Relaxed structures: Fd-3m TiW(110) [bcc (110)] on P-4m2 CdZnTe2(100) [zincblende (110)]

1 cell of TiW(110) on 1 of CdZnTe2(100), with [1-10] along [010]; the film is strained by +0.6% and −1.2% in the plane and +0.3% along its normal. The learned potential PET-MAD placed the film on the substrate, for up to three pairs of terminations. DFT then relaxed up to 6 Å on each side of the interface, with the rest of the substrate held and the rest of the film rigid, and the same atoms of each slab alone.

The strained slab of Fd-3m TiW(110) [bcc (110)] alone (12 Ti and 12 W atoms), relaxed in r2SCAN+rVV10:
24
Lattice="4.4305 0 0 0 6.3806 0 0 0 25.6" pbc="T T F"
Ti 2.229 1.685 7.167
Ti 0.014 3.405 7.169
W 0.014 0.105 7.376
W 2.229 4.982 7.375
W 0.014 1.755 9.429
W 2.229 3.334 9.429
Ti 2.229 0.155 9.475
Ti 0.014 4.934 9.477
W 0.014 0.164 11.699
Ti 2.229 1.76 11.672
Ti 0.014 3.329 11.672
W 2.229 4.927 11.699
Ti 2.229 0.153 13.92
W 0.014 1.748 13.92
W 2.23 3.342 13.92
Ti 0.015 4.938 13.92
Ti 2.228 1.742 16.145
Ti 0.012 3.345 16.145
W 0.013 0.141 16.184
W 2.229 4.948 16.184
W 2.233 3.334 18.248
W 0.011 1.751 18.252
Ti 2.23 0.175 18.432
Ti 0.014 4.914 18.433

The interface (5 Cd, 10 Te, 12 Ti, 12 W and 5 Zn atoms), relaxed in r2SCAN+rVV10:
44
Lattice="4.4305 0 0 0 6.3806 0 0 0 48" pbc="T T F"
Te 4.429 1.645 7.067
Zn 2.212 2.778 7.856
Cd 0.002 0.088 9.411
Te 2.215 4.718 9.581
Te 0 1.727 11.736
Zn 2.215 3.19 11.736
Cd 0 0 13.951
Te 2.215 4.653 13.951
Te 0 1.727 16.166
Zn 2.215 3.19 16.166
Cd 0 0 18.381
Te 2.215 4.653 18.381
Te 0 1.727 20.597
Zn 2.215 3.19 20.597
Te 2.223 4.653 22.817
Cd 0.007 6.358 22.784
Te 0.011 1.711 24.984
Zn 2.226 3.16 25.006
Cd 0.017 0.389 27.415
Te 2.232 4.409 27.422
Ti 0.017 4.497 29.483
Ti 2.233 6.306 29.599
W 2.233 2.911 29.737
W 0.017 1.476 29.911
W 2.233 4.593 31.887
W 0.017 6.154 31.928
Ti 2.233 1.373 31.997
Ti 0.018 3.043 31.986
W 0.018 1.392 34.177
W 2.233 2.999 34.178
Ti 0.018 4.598 34.172
Ti 2.233 6.17 34.16
Ti 2.234 1.395 36.415
Ti 0.018 2.99 36.414
W 2.233 4.585 36.415
W 0.019 6.18 36.414
Ti 0.017 4.58 38.639
Ti 2.232 6.183 38.639
W 0.018 1.405 38.679
W 2.233 2.979 38.679
W 2.231 4.589 40.746
W 0.022 6.172 40.742
Ti 2.234 1.371 40.928
Ti 0.02 3.013 40.926
